Relaxed crystal structures

Y2S3 (Pnma), relaxed in r2SCAN+rVV10:
{"group": "Pnma", "cell": {"a": 10.613, "b": 3.86, "c": 10.449}, "sites": [["Y", "4c", 0.0102, 0.25, 0.1869], ["Y", "4c", 0.1921, 0.25, 0.504], ["S", "4c", 0.1191, 0.25, 0.9445], ["S", "4c", 0.2726, 0.25, 0.1963], ["S", "4c", 0.4537, 0.25, 0.8732]]}

TlHgAuTe2 (Pnma), relaxed in r2SCAN+rVV10:
{"group": "Pnma", "cell": {"a": 10.595, "b": 4.554, "c": 12.192}, "sites": [["Tl", "4c", 0.2839, 0.25, 0.3211], ["Hg", "4c", 0.0814, 0.25, 0.6385], ["Au", "4c", 0.0861, 0.25, -0.0072], ["Te", "4c", 0.4301, 0.25, 0.6781], ["Te", "4c", 0.3362, 0.25, 0.0182]]}

TlAgHgTe2 (Pnma), no spin, relaxed in r2SCAN+rVV10:
{"group": "Pnma", "cell": {"a": 10.618, "b": 4.554, "c": 12.88}, "sites": [["Tl", "4c", 0.2024, 0.25, 0.3517], ["Ag", "4c", 0.0383, 0.25, 0.6335], ["Hg", "4c", 0.1074, 0.25, 0.0992], ["Te", "4c", 0.5317, 0.25, 0.656], ["Te", "4c", 0.3559, 0.25, 0.0416]]}

TlAgCdTe2 (Pnma), no spin, relaxed in r2SCAN+rVV10:
{"group": "Pnma", "cell": {"a": 11.014, "b": 4.571, "c": 12.486}, "sites": [["Tl", "4c", 0.1999, 0.25, 0.3468], ["Ag", "4c", 0.0364, 0.25, 0.6279], ["Cd", "4c", 0.1064, 0.25, 0.0725], ["Te", "4c", 0.5136, 0.25, 0.6539], ["Te", "4c", 0.354, 0.25, 0.0425]]}

CsAgHgTe2 (Pnma), no spin, relaxed in r2SCAN+rVV10:
{"group": "Pnma", "cell": {"a": 11.322, "b": 4.795, "c": 12.38}, "sites": [["Cs", "4c", 0.239, 0.25, 0.3327], ["Ag", "4c", 0.0514, 0.25, 0.631], ["Hg", "4c", 0.1214, 0.25, 0.0542], ["Te", "4c", 0.4827, 0.25, 0.6513], ["Te", "4c", 0.3669, 0.25, 0.0457]]}

TlCuHgTe2 (Pnma), relaxed in r2SCAN+rVV10:
{"group": "Pnma", "cell": {"a": 10.58, "b": 4.464, "c": 12.142}, "sites": [["Tl", "4c", 0.2076, 0.25, 0.3487], ["Cu", "4c", 0.0318, 0.25, 0.6224], ["Hg", "4c", 0.1123, 0.25, 0.0899], ["Te", "4c", 0.5248, 0.25, 0.6682], ["Te", "4c", 0.3696, 0.25, 0.0502]]}

TlCuHgTeSe (Pnma), relaxed in r2SCAN+rVV10:
{"group": "Pnma", "cell": {"a": 10.556, "b": 4.328, "c": 11.634}, "sites": [["Tl", "4c", 0.2381, 0.25, 0.3449], ["Cu", "4c", 0.0379, 0.25, 0.6339], ["Hg", "4c", 0.1112, 0.25, 0.0914], ["Se", "4c", 0.5179, 0.25, 0.6635], ["Te", "4c", 0.3683, 0.25, 0.047]]}

TlAgHgTeSe (Pnma), no spin, relaxed in r2SCAN+rVV10:
{"group": "Pnma", "cell": {"a": 10.349, "b": 4.503, "c": 11.718}, "sites": [["Tl", "4c", 0.2633, 0.25, 0.3196], ["Hg", "4c", 0.0831, 0.25, 0.6207], ["Ag", "4c", 0.0789, 0.25, 0.0289], ["Te", "4c", 0.4404, 0.25, 0.6798], ["Se", "4c", 0.3371, 0.25, 0.0192]]}

TlAgHgTeSe (Pnma), relaxed in r2SCAN+rVV10:
{"group": "Pnma", "cell": {"a": 10.816, "b": 4.528, "c": 11.536}, "sites": [["Tl", "4c", 0.2205, 0.25, 0.2974], ["Hg", "4c", 0.0793, 0.25, 0.6407], ["Ag", "4c", 0.0737, 0.25, 0.0324], ["Se", "4c", 0.4499, 0.25, 0.6703], ["Te", "4c", 0.3325, 0.25, 0.022]]}

TlAgHgTeSe (Pnma), relaxed in r2SCAN:
{"group": "Pnma", "cell": {"a": 11.143, "b": 4.56, "c": 11.608}, "sites": [["Tl", "4c", 0.2049, 0.25, 0.2935], ["Hg", "4c", 0.0805, 0.25, 0.6434], ["Ag", "4c", 0.0795, 0.25, 0.0275], ["Se", "4c", 0.4541, 0.25, 0.6683], ["Te", "4c", 0.3331, 0.25, 0.0269]]}

TlAgHgTeSe (Pnma), relaxed in PBEsol:
{"group": "Pnma", "cell": {"a": 10.814, "b": 4.509, "c": 11.365}, "sites": [["Tl", "4c", 0.2176, 0.25, 0.2945], ["Hg", "4c", 0.0763, 0.25, 0.6402], ["Ag", "4c", 0.0754, 0.25, 0.0304], ["Se", "4c", 0.4466, 0.25, 0.6681], ["Te", "4c", 0.3323, 0.25, 0.0204]]}
